Relaxed structures from a DFT study of these cases:
- Hf (P63/mmc)
- pseudomorphic Hf on Ti(0001)

They can include metastable forms and reference structures, such as a clean host or a free molecule. Learned potentials proposed many of the starting structures, and made any amorphous part.

Whole layers (HfTi8, net moment 1.2 μB), relaxed in r2SCAN+rVV10 with the first 2 atoms held:
9
Lattice="2.928 0 0 1.464 2.5357 0 0 0 38.2" pbc="T T F"
Ti 0 0 2
Ti 2.928 1.691 4.313
Ti 2.928 0.001 6.683
Ti 2.928 1.693 8.987
Ti 2.928 0.003 11.301
Ti 2.928 1.694 13.619
Ti 2.928 0.005 15.918
Ti 2.928 1.696 18.274
Hf 2.928 0.006 20.625

Whole layers (HfTi8, net moment 1.3 μB), relaxed in r2SCAN+rVV10 with the first 2 atoms held:
9
Lattice="2.928 0 0 1.464 2.5357 0 0 0 38.2" pbc="T T F"
Ti 0 0 2
Ti 2.928 1.691 4.313
Ti 0 0.001 6.682
Ti 2.928 1.692 8.983
Ti 2.928 0.003 11.305
Ti 2.928 1.694 13.606
Ti 2.928 0.004 15.935
Ti 2.928 1.695 18.285
Hf 1.464 0.849 20.679

Whole layers (HfTi8, net moment 0.7 μB), relaxed in PBEsol with the first 2 atoms held:
9
Lattice="2.9011 0 0 1.4506 2.5124 0 0 0 37.8489" pbc="T T F"
Ti 0 0 1.982
Ti 2.901 1.675 4.273
Ti 0 0 6.597
Ti 2.901 1.675 8.888
Ti 0 0 11.184
Ti 2.901 1.675 13.477
Ti 0 0 15.772
Ti 2.901 1.675 18.097
Hf 0 0 20.436

Whole layers (HfTi8, net moment 0.6 μB), relaxed in rev-vdW-DF2 with the first 2 atoms held:
9
Lattice="2.9159 0 0 1.458 2.5253 0 0 0 38.0422" pbc="T T F"
Ti 0 0 1.992
Ti 2.916 1.683 4.295
Ti 0 0 6.633
Ti 2.916 1.683 8.936
Ti 0 0 11.245
Ti 2.916 1.683 13.549
Ti 0 0 15.858
Ti 2.916 1.683 18.194
Hf 0 0 20.55

Whole layers (HfTi8, net moment 1.1 μB), relaxed in RPBE with the first 2 atoms held:
9
Lattice="2.9669 0 0 1.4835 2.5694 0 0 0 38.7077" pbc="T T F"
Ti 0 0 2.027
Ti 2.967 1.713 4.37
Ti 0 0 6.752
Ti 2.967 1.713 9.095
Ti 0 0 11.442
Ti 2.967 1.713 13.794
Ti 0 0 16.132
Ti 2.967 1.714 18.522
Hf 2.967 0.001 20.906

Whole layers (Hf2Ti8, net moment 1.8 μB), relaxed in r2SCAN+rVV10 with the first 2 atoms held:
10
Lattice="2.928 0 0 1.464 2.5357 0 0 0 38.2" pbc="T T F"
Ti 0 0 2
Ti 2.928 1.691 4.313
Ti 0 0 6.682
Ti 2.928 1.69 8.987
Ti 0 0 11.298
Ti 2.928 1.69 13.621
Ti 0 0 15.923
Ti 2.928 1.69 18.247
Hf 1.464 2.535 20.743
Hf 1.464 0.845 23.383

Whole layers (Hf2Ti8, net moment 1.9 μB), relaxed in r2SCAN+rVV10 with the first 2 atoms held:
10
Lattice="2.928 0 0 1.464 2.5357 0 0 0 38.2" pbc="T T F"
Ti 0 0 2
Ti 2.928 1.691 4.313
Ti 0 0 6.681
Ti 2.928 1.69 8.988
Ti 0 0 11.298
Ti 2.928 1.69 13.619
Ti 1.464 2.535 15.931
Ti 2.928 1.69 18.237
Hf 1.464 2.535 20.757
Hf 2.928 1.689 23.383

Whole layers (Hf2Ti8, net moment 0.7 μB), relaxed in PBEsol with the first 2 atoms held:
10
Lattice="2.9011 0 0 1.4506 2.5124 0 0 0 37.8489" pbc="T T F"
Ti 0 0 1.982
Ti 2.901 1.675 4.273
Ti 0 0 6.595
Ti 2.901 1.675 8.889
Ti 0 0 11.18
Ti 2.901 1.675 13.479
Ti 0 0 15.776
Ti 2.901 1.675 18.064
Hf 0 0 20.573
Hf 2.901 1.675 23.184

Whole layers (Hf2Ti8, net moment 0.6 μB), relaxed in rev-vdW-DF2 with the first 2 atoms held:
10
Lattice="2.9159 0 0 1.458 2.5253 0 0 0 38.0422" pbc="T T F"
Ti 0 0 1.992
Ti 2.916 1.683 4.295
Ti 0 0 6.631
Ti 2.916 1.683 8.938
Ti 0 0 11.24
Ti 2.916 1.683 13.553
Ti 0 0 15.862
Ti 2.916 1.683 18.162
Hf 0 0 20.686
Hf 2.916 1.683 23.319

Whole layers (Hf2Ti8, net moment 1.5 μB), relaxed in RPBE with the first 2 atoms held:
10
Lattice="2.9669 0 0 1.4835 2.5694 0 0 0 38.7077" pbc="T T F"
Ti 0 0 2.027
Ti 2.967 1.713 4.37
Ti 0 0 6.75
Ti 2.967 1.713 9.095
Ti 0 0 11.44
Ti 2.967 1.713 13.793
Ti 0 0 16.143
Ti 2.967 1.713 18.482
Hf 1.483 2.568 21.046
Hf 2.967 1.71 23.705

Whole layers (Hf3Ti8, net moment 2 μB), relaxed in r2SCAN+rVV10 with the first 2 atoms held:
11
Lattice="2.928 0 0 1.464 2.5357 0 0 0 38.2" pbc="T T F"
Ti 0 0 2
Ti 2.928 1.691 4.313
Ti 0 0 6.679
Ti 2.928 1.691 8.986
Ti 2.928 0.001 11.299
Ti 2.928 1.692 13.613
Ti 2.928 0.002 15.938
Ti 2.928 1.692 18.227
Hf 2.928 0.002 20.75
Hf 2.928 1.693 23.459
Hf 1.464 0.848 26.099

Whole layers (Hf3Ti8, net moment 0.8 μB), relaxed in PBEsol with the first 2 atoms held:
11
Lattice="2.9011 0 0 1.4506 2.5124 0 0 0 37.8489" pbc="T T F"
Ti 0 0 1.982
Ti 2.901 1.675 4.273
Ti 2.902 0.002 6.595
Ti 2.902 1.679 8.889
Ti 2.902 0.005 11.181
Ti 2.901 1.682 13.474
Ti 0.006 0.005 15.784
Ti 2.889 1.692 18.047
Hf 1.532 2.476 20.585
Hf 2.833 1.724 23.297
Hf 1.474 2.509 25.902

Whole layers (Hf3Ti8, net moment 0.6 μB), relaxed in rev-vdW-DF2 with the first 2 atoms held:
11
Lattice="2.9159 0 0 1.458 2.5253 0 0 0 38.0422" pbc="T T F"
Ti 0 0 1.992
Ti 2.916 1.683 4.295
Ti 0 0 6.63
Ti 2.916 1.683 8.938
Ti 0 0 11.241
Ti 2.916 1.683 13.548
Ti 0 0 15.87
Ti 2.916 1.683 18.145
Hf 0 0 20.703
Hf 2.916 1.684 23.426
Hf 0 0 26.036

Whole layers (Hf3Ti8, net moment 1.5 μB), relaxed in RPBE with the first 2 atoms held:
11
Lattice="2.9669 0 0 1.4835 2.5694 0 0 0 38.7077" pbc="T T F"
Ti 0 0 2.027
Ti 2.967 1.713 4.37
Ti 0 0 6.749
Ti 2.967 1.713 9.093
Ti 0 0 11.44
Ti 2.967 1.713 13.785
Ti 0 0 16.149
Ti 2.967 1.713 18.46
Hf 0 0 21.041
Hf 2.967 1.713 23.792
Hf 0 0 26.425

Whole layers (Hf3Ti8, net moment 1.9 μB), relaxed in r2SCAN+rVV10 with the first 2 atoms held:
11
Lattice="2.928 0 0 1.464 2.5357 0 0 0 38.2" pbc="T T F"
Ti 0 0 2
Ti 2.928 1.691 4.313
Ti 0 0 6.681
Ti 2.928 1.69 8.986
Ti 0 0 11.301
Ti 2.929 1.691 13.611
Ti 0 0 15.941
Ti 2.928 1.691 18.224
Hf 1.465 2.535 20.753
Hf 2.932 1.688 23.451
Hf 1.467 2.535 26.05

Whole layers (HfTi8), relaxed in r2SCAN+rVV10 with the first 2 atoms held:
9
Lattice="2.928 0 0 1.464 2.5357 0 0 0 38.2" pbc="T T F"
Ti 0 0 2
Ti 2.928 1.691 4.313
Ti 0 0 6.686
Ti 2.928 1.69 8.985
Ti 0 0 11.303
Ti 2.928 1.69 13.623
Ti 0 0 15.91
Hf 2.928 1.691 18.472
Ti 2.928 0.001 20.845

Whole layers (HfTi8), relaxed in r2SCAN+rVV10 with the first 2 atoms held:
9
Lattice="2.928 0 0 1.464 2.5357 0 0 0 38.2" pbc="T T F"
Ti 0 0 2
Ti 2.928 1.691 4.313
Ti 0 0 6.683
Ti 2.928 1.691 8.984
Ti 0 0 11.302
Ti 2.928 1.691 13.616
Ti 0 0 15.915
Hf 2.928 1.69 18.461
Ti 1.464 0.845 20.843

Whole layers (HfTi8, net moment 0.1 μB), relaxed in PBEsol with the first 2 atoms held:
9
Lattice="2.9011 0 0 1.4506 2.5124 0 0 0 37.8489" pbc="T T F"
Ti 0 0 1.982
Ti 2.901 1.675 4.273
Ti 0 0 6.597
Ti 2.901 1.675 8.888
Ti 0 0 11.183
Ti 2.901 1.675 13.481
Ti 0 0 15.757
Hf 2.901 1.675 18.306
Ti 2.901 0.001 20.665

Whole layers (HfTi8, net moment 0.1 μB), relaxed in rev-vdW-DF2 with the first 2 atoms held:
9
Lattice="2.9159 0 0 1.458 2.5253 0 0 0 38.0422" pbc="T T F"
Ti 0 0 1.992
Ti 2.916 1.683 4.295
Ti 0 0 6.633
Ti 2.916 1.683 8.935
Ti 0 0 11.244
Ti 2.916 1.683 13.553
Ti 0 0 15.842
Hf 2.916 1.684 18.406
Ti 2.916 0.001 20.782

Whole layers (HfTi8), relaxed in RPBE with the first 2 atoms held:
9
Lattice="2.9669 0 0 1.4835 2.5694 0 0 0 38.7077" pbc="T T F"
Ti 0 0 2.027
Ti 2.967 1.713 4.37
Ti 0 0 6.753
Ti 2.967 1.713 9.094
Ti 0 0 11.444
Ti 2.967 1.713 13.798
Ti 0 0 16.122
Hf 2.967 1.714 18.728
Ti 2.967 0.001 21.136
